Relaxed structures from a DFT study of SiMe4 adsorbed on a free monolayer of MoS2, with one top S in 16 missing

They can include metastable forms and reference structures, such as a clean host or a free molecule. Learned potentials proposed many of the starting structures, and made any amorphous part.

A slab (C4H12Mo16S31Si), relaxed in r2SCAN+rVV10 with the first atom held:
64
Lattice="12.6927 0 0 -6.3464 10.9922 0 0 0 24" pbc="T T F"
S 1.587 0.916 5.052
S 6.33 9.175 5
S 4.749 0.934 5.105
S 7.914 0.932 5.107
S 11.073 0.913 5.056
S -0.016 3.677 5.081
S 3.167 3.673 5.096
S 6.331 3.674 5.106
S 9.494 3.672 5.096
S -1.603 6.427 5.081
S 1.573 6.428 5.082
S 4.766 6.421 5.055
S 7.894 6.42 5.053
S -3.193 9.196 5.051
S -0.013 9.186 5.096
S 3.165 9.197 5.057
Mo -0.016 1.815 6.61
Mo 3.152 1.835 6.649
Mo -1.607 4.592 6.639
Mo 1.575 4.592 6.639
Mo 4.751 4.604 6.649
Mo 7.91 4.605 6.649
Mo -0.016 7.348 6.639
Mo -3.217 7.357 6.609
Mo 3.185 7.359 6.612
Mo 6.331 7.399 6.568
Mo -4.823 10.064 6.565
Mo -1.613 10.092 6.647
Mo 4.794 10.063 6.572
Mo 6.331 1.847 6.666
Mo 9.509 1.836 6.65
Mo 1.584 10.091 6.651
S 1.523 0.856 8.164
S 4.732 0.923 8.214
S 7.929 0.924 8.215
S 11.138 0.857 8.166
S -0.016 3.655 8.177
S 3.154 3.68 8.203
S 6.331 3.692 8.214
S 9.507 3.682 8.203
S -1.623 6.438 8.178
S 1.591 6.438 8.178
S 4.785 6.503 8.165
S 7.875 6.504 8.164
S -3.274 9.172 8.158
S -0.016 9.171 8.203
S 3.247 9.171 8.168
H 6.755 9.172 9.707
H -3.312 7.615 10.686
C 6.406 9.118 10.741
H 5.796 8.215 10.834
H -3.354 10.69 10.762
H 5.752 9.979 10.911
H 8.327 6.67 11.738
C -3.784 7.593 11.671
C -3.828 10.654 11.747
H 1.909 0.563 11.852
Si -4.859 9.103 11.956
H -2.986 7.537 12.416
H -3.033 10.702 12.495
C 7.143 9.045 13.696
H 6.533 8.152 13.85
H 6.513 9.914 13.902
H -4.751 9.032 14.441

A slab (C4H12Mo16S31Si), relaxed in r2SCAN+rVV10 with the first atom held:
64
Lattice="12.6927 0 0 -6.3464 10.9922 0 0 0 24" pbc="T T F"
S 1.587 0.916 5.052
S 6.33 9.174 5
S 4.749 0.933 5.106
S 7.913 0.933 5.107
S 11.073 0.914 5.054
S -0.016 3.678 5.081
S 3.168 3.675 5.096
S 6.33 3.675 5.108
S 9.493 3.674 5.096
S -1.604 6.427 5.082
S 1.573 6.428 5.083
S 4.767 6.422 5.057
S 7.894 6.421 5.056
S -3.194 9.196 5.053
S -0.016 9.186 5.097
S 3.163 9.197 5.056
Mo -0.017 1.815 6.609
Mo 3.153 1.837 6.647
Mo 9.509 1.836 6.649
Mo -1.607 4.592 6.639
Mo 1.575 4.592 6.639
Mo -0.016 7.348 6.639
Mo -3.217 7.358 6.611
Mo 3.185 7.359 6.613
Mo 6.331 7.4 6.572
Mo -4.823 10.063 6.566
Mo -1.615 10.092 6.649
Mo 1.583 10.092 6.65
Mo 4.792 10.063 6.569
Mo 6.33 1.847 6.666
Mo 4.751 4.606 6.651
Mo 7.91 4.605 6.651
S 1.526 0.858 8.158
S 4.732 0.924 8.214
S 7.929 0.924 8.215
S 11.136 0.856 8.165
S -0.016 3.655 8.178
S 3.153 3.68 8.203
S 6.331 3.692 8.216
S 9.508 3.68 8.203
S -1.623 6.439 8.178
S 1.59 6.438 8.179
S 4.785 6.506 8.169
S 7.877 6.505 8.167
S -3.278 9.171 8.164
S -0.017 9.171 8.203
S 3.244 9.172 8.166
H 6.543 9.552 9.702
H 0.165 1.606 10.686
C 6.332 9.27 10.737
H 2.805 0.035 10.757
H 5.246 9.182 10.837
H 6.761 8.277 10.898
C -0.091 1.206 11.671
H 11.512 1.161 11.735
C -3.805 10.637 11.743
H -3.325 9.66 11.849
Si -5.664 10.514 11.954
H 0.256 1.926 12.416
H 2.98 0.313 12.488
C 6.631 9.942 13.692
H 5.551 9.869 13.844
H 7.06 8.958 13.895
H -5.67 10.635 14.44

A slab (C4H12Mo16S31Si), relaxed in r2SCAN+rVV10 with the first atom held:
64
Lattice="12.6927 0 0 -6.3464 10.9922 0 0 0 24" pbc="T T F"
S 1.587 0.916 5.052
S 6.328 9.171 5.006
S 4.751 0.932 5.109
S 7.914 0.931 5.113
S 11.072 0.911 5.06
S -0.015 3.678 5.084
S 3.169 3.674 5.101
S 6.331 3.673 5.114
S 9.493 3.671 5.102
S -1.602 6.425 5.084
S 1.575 6.427 5.088
S 4.768 6.42 5.064
S 7.892 6.419 5.061
S -3.191 9.194 5.051
S -0.012 9.184 5.099
S 3.166 9.195 5.064
Mo -0.017 1.815 6.611
Mo -1.606 4.591 6.643
Mo 1.576 4.59 6.644
Mo -0.015 7.347 6.643
Mo -3.215 7.356 6.611
Mo 3.186 7.357 6.62
Mo 6.331 7.398 6.579
Mo -4.821 10.062 6.565
Mo -1.613 10.089 6.649
Mo 4.794 10.062 6.578
Mo 3.152 1.834 6.651
Mo 6.331 1.845 6.672
Mo 9.51 1.834 6.656
Mo 4.752 4.603 6.657
Mo 7.911 4.604 6.656
Mo 1.584 10.09 6.656
S 1.522 0.855 8.158
S 4.732 0.92 8.218
S 7.929 0.923 8.221
S 11.14 0.857 8.172
S -0.015 3.652 8.181
S 3.153 3.676 8.208
S 6.331 3.689 8.222
S 9.509 3.68 8.208
S -1.623 6.438 8.181
S 1.59 6.436 8.184
S 4.785 6.502 8.175
S 7.881 6.504 8.172
S -3.275 9.17 8.157
S -0.017 9.169 8.207
S 3.246 9.17 8.174
H -5.35 9.647 10.1
H 2.789 1.284 10.784
H -2.128 9.665 10.771
C -5.502 9.543 11.176
H 7.078 8.476 11.389
H 6.243 10.031 11.421
C 2.431 1.116 11.803
H -2.571 8.33 11.836
C -2.477 9.418 11.777
H 1.482 1.647 11.91
Si -4.095 10.28 12.174
H 3.151 1.582 12.482
H -1.695 9.721 12.478
C -4.484 10.051 13.992
H -4.587 8.993 14.246
H -5.418 10.548 14.263
H -3.694 10.467 14.623
